Relaxed structures from a DFT study of AlHCl2 adsorbed on Al/Sc-terminated Al3Sc(111)

They can include metastable forms and reference structures, such as a clean host or a free molecule. Learned potentials proposed many of the starting structures, and made any amorphous part.

A slab (Al49Cl2HSc16), relaxed in rev-vdW-DF2 with the first 32 atoms held:
68
Lattice="11.5808 0 0 -5.7904 10.0292 0 0 0 25" pbc="T T F"
Sc 0 0 6
Al 2.895 0 6
Sc 5.79 0 6
Al 8.686 0 6
Al -1.448 2.507 6
Al 1.448 2.507 6
Al 4.343 2.507 6
Al 7.238 2.507 6
Sc -2.895 5.015 6
Al 0 5.015 6
Sc 2.895 5.015 6
Al 5.79 5.015 6
Al -4.343 7.522 6
Al -1.448 7.522 6
Al 1.448 7.522 6
Al 4.343 7.522 6
Al 1.448 0.836 8.364
Al 4.343 0.836 8.364
Al 7.238 0.836 8.364
Al 10.133 0.836 8.364
Sc 0 3.343 8.364
Al 2.895 3.343 8.364
Sc 5.79 3.343 8.364
Al 8.686 3.343 8.364
Al -1.448 5.85 8.364
Al 1.448 5.85 8.364
Al 4.343 5.85 8.364
Al 7.238 5.85 8.364
Sc -2.895 8.358 8.364
Al 0 8.358 8.364
Sc 2.895 8.358 8.364
Al 5.79 8.358 8.364
Sc 8.682 1.667 10.713
Al 4.359 4.191 10.738
Sc 0.003 6.678 10.709
Sc 5.787 6.688 10.714
Al -0.003 1.7 10.768
Sc 2.905 1.691 10.769
Al 5.802 1.665 10.761
Al -1.419 4.155 10.766
Al 1.416 4.166 10.754
Al 7.198 4.157 10.77
Al -2.897 6.716 10.771
Al 2.89 6.725 10.765
Al -4.336 9.18 10.751
Al -1.459 9.184 10.795
Al 1.453 9.181 10.783
Al 4.309 9.177 10.774
Sc 2.882 5.011 13.047
Sc 8.68 4.995 13.052
Al -2.916 9.925 13.131
Sc 5.788 10.016 13.082
Al 1.37 2.52 13.175
Al 7.226 2.537 13.174
Al 4.388 2.559 13.247
Al -0.017 4.976 13.245
Al 5.778 4.999 13.219
Al -4.333 7.51 13.24
Al -1.476 7.453 13.206
Al 1.489 7.51 13.203
Sc 0.001 10.001 13.223
Al 2.926 9.974 13.2
Al -1.446 2.51 13.262
Al 4.331 7.516 13.266
H 3.925 2.519 15.005
Al 3.767 0.842 15.388
Cl 5.847 0.153 15.847
Cl 2.513 0.625 17.085

A slab (Al49Cl2HSc16), relaxed in rev-vdW-DF2 with the first 32 atoms held:
68
Lattice="11.5808 0 0 -5.7904 10.0292 0 0 0 25" pbc="T T F"
Sc 0 0 6
Al 2.895 0 6
Sc 5.79 0 6
Al 8.686 0 6
Al -1.448 2.507 6
Al 1.448 2.507 6
Al 4.343 2.507 6
Al 7.238 2.507 6
Sc -2.895 5.015 6
Al 0 5.015 6
Sc 2.895 5.015 6
Al 5.79 5.015 6
Al -4.343 7.522 6
Al -1.448 7.522 6
Al 1.448 7.522 6
Al 4.343 7.522 6
Al 1.448 0.836 8.364
Al 4.343 0.836 8.364
Al 7.238 0.836 8.364
Al 10.133 0.836 8.364
Sc 0 3.343 8.364
Al 2.895 3.343 8.364
Sc 5.79 3.343 8.364
Al 8.686 3.343 8.364
Al -1.448 5.85 8.364
Al 1.448 5.85 8.364
Al 4.343 5.85 8.364
Al 7.238 5.85 8.364
Sc -2.895 8.358 8.364
Al 0 8.358 8.364
Sc 2.895 8.358 8.364
Al 5.79 8.358 8.364
Sc 2.888 1.679 10.717
Sc 8.676 1.675 10.725
Sc 5.785 6.689 10.722
Al -0.006 1.713 10.775
Al 5.778 1.703 10.762
Al -1.431 4.173 10.764
Al 1.417 4.166 10.762
Al 4.362 4.166 10.759
Al 7.203 4.164 10.77
Al -2.909 6.71 10.751
Sc 0.011 6.696 10.762
Al 2.901 6.71 10.753
Al -4.331 9.185 10.768
Al -1.488 9.175 10.781
Al 1.462 9.192 10.751
Al 4.304 9.178 10.776
Sc 2.884 5.013 13.049
Sc 5.771 0.007 13.073
Sc 11.565 0.003 13.065
Sc 8.671 5.02 13.06
Al 2.85 0.003 13.237
Al 4.349 2.538 13.229
Al 7.209 2.54 13.24
Al -0.029 4.97 13.202
Al 5.773 4.991 13.245
Al -1.501 7.53 13.189
Al 4.322 7.523 13.238
Al -4.333 7.55 13.238
Al 2.878 9.996 13.207
Al -1.447 2.527 13.256
Al 1.415 2.522 13.262
Al 1.5 7.551 13.348
H 5.916 0.089 15.096
Al -0.538 8.632 15.46
Cl 1.147 7.287 16.018
Cl -2.008 8.673 16.991

A slab (Al49Cl2HSc16), relaxed in rev-vdW-DF2 with the first 32 atoms held:
68
Lattice="11.5808 0 0 -5.7904 10.0292 0 0 0 25" pbc="T T F"
Sc 0 0 6
Al 2.895 0 6
Sc 5.79 0 6
Al 8.686 0 6
Al -1.448 2.507 6
Al 1.448 2.507 6
Al 4.343 2.507 6
Al 7.238 2.507 6
Sc -2.895 5.015 6
Al 0 5.015 6
Sc 2.895 5.015 6
Al 5.79 5.015 6
Al -4.343 7.522 6
Al -1.448 7.522 6
Al 1.448 7.522 6
Al 4.343 7.522 6
Al 1.448 0.836 8.364
Al 4.343 0.836 8.364
Al 7.238 0.836 8.364
Al 10.133 0.836 8.364
Sc 0 3.343 8.364
Al 2.895 3.343 8.364
Sc 5.79 3.343 8.364
Al 8.686 3.343 8.364
Al -1.448 5.85 8.364
Al 1.448 5.85 8.364
Al 4.343 5.85 8.364
Al 7.238 5.85 8.364
Sc -2.895 8.358 8.364
Al 0 8.358 8.364
Sc 2.895 8.358 8.364
Al 5.79 8.358 8.364
Al 0.005 1.694 10.749
Sc 2.89 1.674 10.723
Sc 0.001 6.694 10.719
Sc 5.79 6.69 10.723
Al 5.779 1.7 10.757
Sc 8.669 1.681 10.758
Al -1.42 4.166 10.78
Al 1.421 4.169 10.772
Al 4.368 4.167 10.767
Al 7.207 4.172 10.76
Al -2.891 6.716 10.765
Al 2.894 6.729 10.774
Al -4.32 9.18 10.762
Al -1.481 9.177 10.768
Al 1.468 9.185 10.758
Al 4.314 9.185 10.764
Sc 5.792 -0.001 13.048
Sc 0.005 0.006 13.061
Sc -2.885 5.02 13.079
Sc 2.901 5.018 13.059
Al -1.404 2.526 13.183
Al 1.434 2.527 13.245
Al 4.365 2.521 13.225
Al 0.023 5.017 13.249
Al 5.788 4.982 13.214
Al -4.314 7.563 13.226
Al -2.899 10.004 13.244
Al 2.906 9.988 13.201
Al -1.456 7.54 13.253
Al 1.475 7.544 13.252
Al 4.336 7.532 13.262
Al 7.184 2.526 13.355
H 8.57 5.108 15.101
Al 9.213 3.612 15.467
Cl 7.537 2.284 16.064
Cl -0.864 3.651 16.967

A slab (Al49Cl2HSc16), relaxed in rev-vdW-DF2 with the first 32 atoms held:
68
Lattice="11.5808 0 0 -5.7904 10.0292 0 0 0 25" pbc="T T F"
Sc 0 0 6
Al 2.895 0 6
Sc 5.79 0 6
Al 8.686 0 6
Al -1.448 2.507 6
Al 1.448 2.507 6
Al 4.343 2.507 6
Al 7.238 2.507 6
Sc -2.895 5.015 6
Al 0 5.015 6
Sc 2.895 5.015 6
Al 5.79 5.015 6
Al -4.343 7.522 6
Al -1.448 7.522 6
Al 1.448 7.522 6
Al 4.343 7.522 6
Al 1.448 0.836 8.364
Al 4.343 0.836 8.364
Al 7.238 0.836 8.364
Al 10.133 0.836 8.364
Sc 0 3.343 8.364
Al 2.895 3.343 8.364
Sc 5.79 3.343 8.364
Al 8.686 3.343 8.364
Al -1.448 5.85 8.364
Al 1.448 5.85 8.364
Al 4.343 5.85 8.364
Al 7.238 5.85 8.364
Sc -2.895 8.358 8.364
Al 0 8.358 8.364
Sc 2.895 8.358 8.364
Al 5.79 8.358 8.364
Sc 2.89 1.674 10.721
Sc 8.678 1.678 10.725
Sc 5.781 6.688 10.717
Al -0.005 1.713 10.775
Al 5.786 1.709 10.77
Al -1.439 4.167 10.751
Al 1.43 4.161 10.753
Al 4.364 4.168 10.759
Al 7.205 4.174 10.762
Al -2.899 6.729 10.782
Sc -0.002 6.671 10.762
Al 2.892 6.718 10.762
Al -4.329 9.187 10.768
Al -1.474 9.193 10.751
Al 1.462 9.181 10.764
Al 4.304 9.177 10.775
Sc 2.891 5.024 13.049
Sc 5.779 0.009 13.06
Sc 11.571 0.011 13.065
Sc 8.67 5.028 13.074
Al -1.427 2.538 13.206
Al 1.437 2.523 13.236
Al 4.356 2.533 13.245
Al 7.196 2.516 13.24
Al 5.768 4.993 13.229
Al -1.48 7.563 13.192
Al 1.473 7.568 13.201
Al 7.214 7.558 13.238
Al -2.914 10.005 13.238
Al 0.002 4.952 13.348
Al 4.314 7.542 13.262
Al 2.879 10.018 13.256
H 8.666 4.862 15.097
Al -1.939 6.168 15.461
Cl 0.065 5.361 16.01
Cl -2.686 7.424 17

A slab (Al49Cl2HSc16), relaxed in rev-vdW-DF2 with the first 32 atoms held:
68
Lattice="11.5808 0 0 -5.7904 10.0292 0 0 0 25" pbc="T T F"
Sc 0 0 6
Al 2.895 0 6
Sc 5.79 0 6
Al 8.686 0 6
Al -1.448 2.507 6
Al 1.448 2.507 6
Al 4.343 2.507 6
Al 7.238 2.507 6
Sc -2.895 5.015 6
Al 0 5.015 6
Sc 2.895 5.015 6
Al 5.79 5.015 6
Al -4.343 7.522 6
Al -1.448 7.522 6
Al 1.448 7.522 6
Al 4.343 7.522 6
Al 1.448 0.836 8.364
Al 4.343 0.836 8.364
Al 7.238 0.836 8.364
Al 10.133 0.836 8.364
Sc 0 3.343 8.364
Al 2.895 3.343 8.364
Sc 5.79 3.343 8.364
Al 8.686 3.343 8.364
Al -1.448 5.85 8.364
Al 1.448 5.85 8.364
Al 4.343 5.85 8.364
Al 7.238 5.85 8.364
Sc -2.895 8.358 8.364
Al 0 8.358 8.364
Sc 2.895 8.358 8.364
Al 5.79 8.358 8.364
Sc 2.877 1.668 10.729
Sc 8.687 1.677 10.708
Al 1.429 4.186 10.74
Al 4.359 4.176 10.747
Sc 0.007 6.695 10.716
Sc 5.782 6.675 10.7
Al -1.42 9.189 10.733
Al -0.013 1.689 10.778
Al 5.786 1.686 10.824
Al -1.406 4.16 10.768
Al 7.204 4.154 10.771
Al -2.896 6.722 10.766
Al 2.896 6.741 10.77
Al -4.35 9.174 10.765
Al 1.463 9.204 10.805
Al 4.331 9.19 10.819
Sc -2.886 4.997 13.049
Al -2.83 9.915 13.009
Al 1.427 2.645 13.094
Sc 2.91 5.041 13.054
Sc 0.085 0.025 13.21
Al -1.417 2.533 13.241
Al 4.34 2.548 13.193
Al 7.26 2.533 13.234
Al 5.796 4.981 13.238
Al -4.317 7.476 13.172
Al -1.499 7.483 13.185
Al 1.522 7.53 13.204
Al 2.936 10.015 13.241
Al 0.001 5.024 13.274
Al 4.363 7.54 13.268
Sc -0.012 10.025 13.284
Cl 1.708 0.372 15.441
Al 3.942 1.272 15.475
Cl -0.287 9.712 15.874
H 3.858 2.153 16.788
